Relaxed surfaces of PrZn3 (Pnma)

Miller indices refer to the conventional cell with roughly a = 6.7 Å, b = 4.6 Å, c = 10.3 Å. A slab's termination, or an adsorbate's site, needn't be the most stable one. Unless it was free, the lattice is the bulk crystal's, which may come from another functional.

A (001) slab (4 Pr and 12 Zn atoms), relaxed in r2SCAN:
16
Lattice="4.5338 0 0 0 6.7062 0 0 0 23.8318" pbc="T T F"
Pr 3.4 5.17 7.752
Zn 1.133 0.625 7.988
Zn 1.133 3.093 8.558
Zn 3.4 1.597 8.727
Zn 1.133 5.286 9.731
Zn 3.4 3.547 10.488
Zn 3.4 6.095 10.775
Pr 1.133 1.405 11.125
Pr 1.133 4.758 12.707
Zn 3.4 2.742 13.057
Zn 3.4 0.194 13.344
Zn 1.133 1.933 14.101
Zn 3.4 4.95 15.105
Zn 1.133 6.446 15.274
Zn 1.133 3.978 15.844
Pr 3.4 1.817 16.08

A (101) slab (8 Pr and 24 Zn atoms), relaxed in r2SCAN:
32
Lattice="4.5338 0 0 0 12.307 0 0 0 25.941" pbc="T T F"
Zn 1.133 3.147 7.954
Pr 3.4 0.411 8.156
Zn 1.133 5.699 8.437
Zn 3.4 6.962 8.522
Zn 3.4 9.546 8.495
Zn 1.133 11.089 9.264
Zn 1.133 1.435 9.811
Pr 3.4 4.063 9.822
Pr 1.133 8.214 10.308
Zn 3.4 10.755 10.669
Zn 3.4 1.335 11.256
Zn 1.133 5.266 11.566
Zn 3.4 6.582 11.78
Zn 1.133 2.727 11.98
Pr 1.133 11.884 12.328
Zn 3.4 8.991 12.529
Zn 1.133 6.97 13.412
Pr 3.4 4.078 13.613
Zn 3.4 0.928 13.961
Zn 1.133 9.379 14.161
Zn 3.4 10.695 14.375
Zn 1.133 2.319 14.685
Zn 1.133 5.206 15.272
Pr 3.4 7.747 15.633
Zn 3.4 2.22 16.13
Pr 1.133 11.899 16.119
Zn 3.4 4.872 16.677
Zn 1.133 6.416 17.446
Zn 1.133 8.999 17.419
Zn 3.4 10.262 17.504
Pr 1.133 3.243 17.785
Zn 3.4 0.508 17.987

A (210) slab (16 Pr and 48 Zn atoms), relaxed in r2SCAN:
64
Lattice="10.3194 0 0 0 11.2781 0 0 0 25.3805" pbc="T T F"
Zn 6.293 5.3 8.035
Zn 9.187 10.939 8.035
Pr 6.59 1.949 8.062
Pr 8.889 7.588 8.062
Zn 9.63 2.101 8.29
Zn 5.849 7.74 8.29
Zn 8.648 4.415 8.481
Zn 6.831 10.054 8.481
Zn 3.653 1.558 8.819
Zn 1.507 7.197 8.819
Pr 1.639 4.102 8.935
Pr 3.521 9.741 8.935
Zn 1.223 0.871 9.262
Zn 3.937 6.51 9.262
Zn 4.714 3.844 9.474
Zn 0.446 9.483 9.474
Zn 5.638 0.178 10.43
Zn 9.841 5.817 10.43
Zn 9.259 3.157 10.617
Zn 6.22 8.796 10.617
Pr 8.699 0 10.965
Pr 6.78 5.64 10.965
Zn 6.697 2.524 11.092
Zn 8.782 8.163 11.092
Zn 3.543 5.179 11.375
Zn 1.616 10.818 11.375
Pr 3.599 2.065 11.802
Pr 1.56 7.704 11.802
Zn 0.543 1.836 12.131
Zn 1.124 4.518 12.093
Zn 4.617 7.476 12.131
Zn 4.035 10.157 12.093
Zn 5.703 3.803 13.25
Zn 9.776 9.442 13.25
Zn 6.284 1.121 13.287
Zn 9.195 6.76 13.287
Pr 8.759 3.575 13.579
Pr 6.72 9.214 13.579
Zn 8.703 0.46 14.005
Zn 6.776 6.099 14.005
Zn 1.537 3.115 14.289
Zn 3.622 8.754 14.289
Pr 1.621 0 14.416
Pr 3.539 5.639 14.416
Zn 4.099 2.482 14.764
Zn 1.06 8.121 14.764
Zn 0.478 5.461 14.951
Zn 4.681 11.1 14.951
Zn 9.874 1.795 15.906
Zn 5.605 7.434 15.906
Zn 6.383 4.768 16.118
Zn 9.096 10.407 16.118
Pr 6.798 1.537 16.446
Pr 8.681 7.176 16.446
Zn 8.813 4.081 16.561
Zn 6.666 9.72 16.561
Zn 3.488 1.224 16.899
Zn 1.671 6.863 16.899
Zn 4.471 3.538 17.09
Zn 0.689 9.177 17.09
Zn 1.133 0.339 17.345
Pr 1.431 3.69 17.319
Zn 4.027 5.978 17.345
Pr 3.729 9.329 17.319

A (100) slab (8 Pr and 24 Zn atoms), relaxed in r2SCAN with the first 12 atoms held:
32
Lattice="4.5338 0 0 0 10.3194 0 0 0 28.5986" pbc="T T F"
Zn 3.4 4.645 12.94
Pr 1.133 6.716 12.86
Pr 3.4 1.556 13.238
Zn 1.133 9.805 13.158
Zn 3.4 8.79 14.112
Zn 1.133 3.998 14.486
Zn 3.4 6.322 14.965
Zn 1.133 1.529 15.339
Pr 1.133 8.763 16.213
Zn 3.4 0.515 16.293
Zn 1.133 5.674 16.511
Pr 3.4 3.604 16.591
Zn 1.133 4.322 7.952
Zn 3.4 5.973 8.227
Zn 1.133 1.703 8.696
Pr 1.133 8.698 9.304
Zn 3.4 0.495 9.69
Pr 3.4 3.516 9.876
Zn 1.133 5.701 10.075
Zn 3.4 6.795 10.671
Zn 1.133 1.103 11.144
Zn 3.4 9.146 11.583
Zn 1.133 3.615 11.986
Zn 3.4 6.641 17.508
Zn 1.133 1.221 17.834
Zn 3.4 9.084 18.219
Zn 1.133 3.504 18.946
Zn 3.4 4.554 19.407
Zn 1.133 9.644 19.572
Pr 1.133 6.578 19.659
Pr 3.4 1.423 19.931
Zn 3.4 8.53 20.617

A (211) slab (16 Pr and 48 Zn atoms), relaxed in r2SCAN with the first 32 atoms held:
64
Lattice="11.2781 0 0 3.6452 10.6657 0 0 0 24.8703" pbc="T T F"
Zn 11.825 1.774 10.388
Zn 11.128 6.023 10.524
Zn 2.592 6.676 10.586
Zn 9.435 0.646 10.694
Pr 3.618 1.714 10.725
Zn 6.186 3.808 10.92
Zn 6.693 1.246 10.959
Pr 5.666 6.97 11.019
Pr 9.257 3.695 11.243
Zn 8.738 6.858 11.342
Zn 8.231 9.42 11.303
Pr 11.305 8.951 11.537
Zn 5.489 10.02 11.568
Zn 12.332 3.989 11.675
Zn 3.796 4.642 11.738
Zn 3.099 8.891 11.874
Zn 8.18 1.093 12.997
Zn 7.483 5.342 13.133
Zn 10.225 5.995 13.195
Pr 11.251 1.033 13.334
Zn 9.435 10.63 13.302
Zn 2.541 3.126 13.528
Zn 3.047 0.565 13.567
Pr 13.299 6.289 13.628
Pr 5.612 3.014 13.851
Zn 4.585 8.738 13.912
Zn 5.092 6.177 13.951
Pr 7.66 8.27 14.145
Zn 13.122 9.338 14.177
Zn 8.687 3.308 14.284
Zn 11.428 3.961 14.346
Zn 10.731 8.21 14.482
Zn 4.212 2.358 7.932
Pr 7.364 2.417 8.14
Zn 6.037 7.324 8.136
Zn 3.592 6.707 8.227
Zn 1.914 1.302 8.261
Zn 10.461 2.049 8.314
Zn 9.779 4.564 8.395
Pr 9.316 7.649 8.407
Pr 1.598 4.39 8.566
Zn 11.685 10.094 8.68
Zn 4.937 4.657 8.803
Zn 12.445 7.609 8.754
Pr 3.595 9.708 8.839
Zn 5.551 0.053 8.978
Zn 7.489 5.349 9.193
Zn 6.765 9.633 9.164
Zn 4.513 0.352 15.707
Zn 3.789 4.635 15.677
Zn 5.727 9.932 15.892
Pr 7.683 0.277 16.031
Zn 10.111 2.376 16.117
Zn 6.342 5.327 16.067
Zn 14.516 10.556 16.19
Pr 9.68 5.595 16.305
Pr 1.962 2.336 16.463
Zn 12.777 5.42 16.476
Zn 7.686 3.278 16.644
Zn 12.095 7.935 16.556
Zn 9.364 8.683 16.61
Zn 5.241 2.66 16.734
Pr 3.914 7.567 16.731
Zn 7.066 7.626 16.938
